Relaxed structures from a DFT study of a free-standing 1.09 nm thick (110) film of Ir (Fm-3m); 8 atomic layers, with 9.5 N atoms/nm² adsorbed in an ordered layer on the top face

They can include metastable forms, forms that only their symmetry keeps from distorting, and reference structures, such as a clean host or a free molecule. Many lattices were held, and may come from another functional.

A film (8 Ir and 1 N atoms), relaxed in PBEsol:
9
Lattice="2.724 0 0 0 3.8524 0 0 0 24.5" pbc="T T F"
Ir 1.376 1.966 7.638
Ir 0.015 0.04 8.787
Ir 1.377 1.968 10.237
Ir 0.015 0.042 11.568
Ir 1.378 1.969 12.878
Ir 0.016 0.044 14.281
Ir 1.378 1.97 15.6
Ir 0.015 0.044 16.966
N 1.377 0.043 18.247

A film (8 Ir and 1 N atoms), relaxed in PBEsol:
9
Lattice="2.724 0 0 0 3.8524 0 0 0 24.5" pbc="T T F"
Ir 1.377 2.04 7.616
Ir 0.015 0.114 8.78
Ir 1.377 2.04 10.214
Ir 0.015 0.114 11.519
Ir 1.377 2.04 12.878
Ir 0.015 0.114 14.23
Ir 1.377 2.04 15.651
Ir 0.015 0.114 16.964
N 0.015 0.113 18.647

A film (8 Ir and 1 N atoms), relaxed in PBEsol:
9
Lattice="2.724 0 0 0 3.8524 0 0 0 24.5" pbc="T T F"
Ir 1.427 1.933 7.646
Ir 0.065 0.007 8.823
Ir 1.427 1.933 10.228
Ir 0.065 0.007 11.572
Ir 1.427 1.933 12.893
Ir 0.065 0.007 14.22
Ir 1.427 1.933 15.622
Ir 0.065 0.007 17.127
N 0.065 1.933 17.236

A film (8 Ir and 1 N atoms), relaxed in r2SCAN:
9
Lattice="2.724 0 0 0 3.8524 0 0 0 24.5" pbc="T T F"
Ir 1.427 1.933 7.602
Ir 0.065 0.007 8.786
Ir 1.427 1.933 10.196
Ir 0.065 0.007 11.559
Ir 1.427 1.933 12.888
Ir 0.065 0.007 14.22
Ir 1.427 1.933 15.646
Ir 0.065 0.007 17.208
N 0.065 1.933 17.264

A film (8 Ir and 1 N atoms), relaxed in PBEsol:
9
Lattice="2.724 0 0 0 3.8524 0 0 0 24.5" pbc="T T F"
Ir 1.376 1.901 7.647
Ir 0.014 3.82 8.821
Ir 1.376 1.898 10.223
Ir 0.014 3.841 11.586
Ir 1.376 1.901 12.882
Ir 0.014 3.784 14.242
Ir 1.376 1.975 15.664
Ir 0.014 0.102 16.949
N 1.376 1.384 17.583

A film (8 Ir and 1 N atoms), relaxed in r2SCAN:
9
Lattice="2.724 0 0 0 3.8524 0 0 0 24.5" pbc="T T F"
Ir 1.376 1.899 7.606
Ir 0.014 3.819 8.79
Ir 1.376 1.894 10.196
Ir 0.014 3.84 11.58
Ir 1.376 1.898 12.881
Ir 0.014 3.776 14.25
Ir 1.376 1.975 15.69
Ir 0.014 0.106 16.986
N 1.376 1.399 17.618
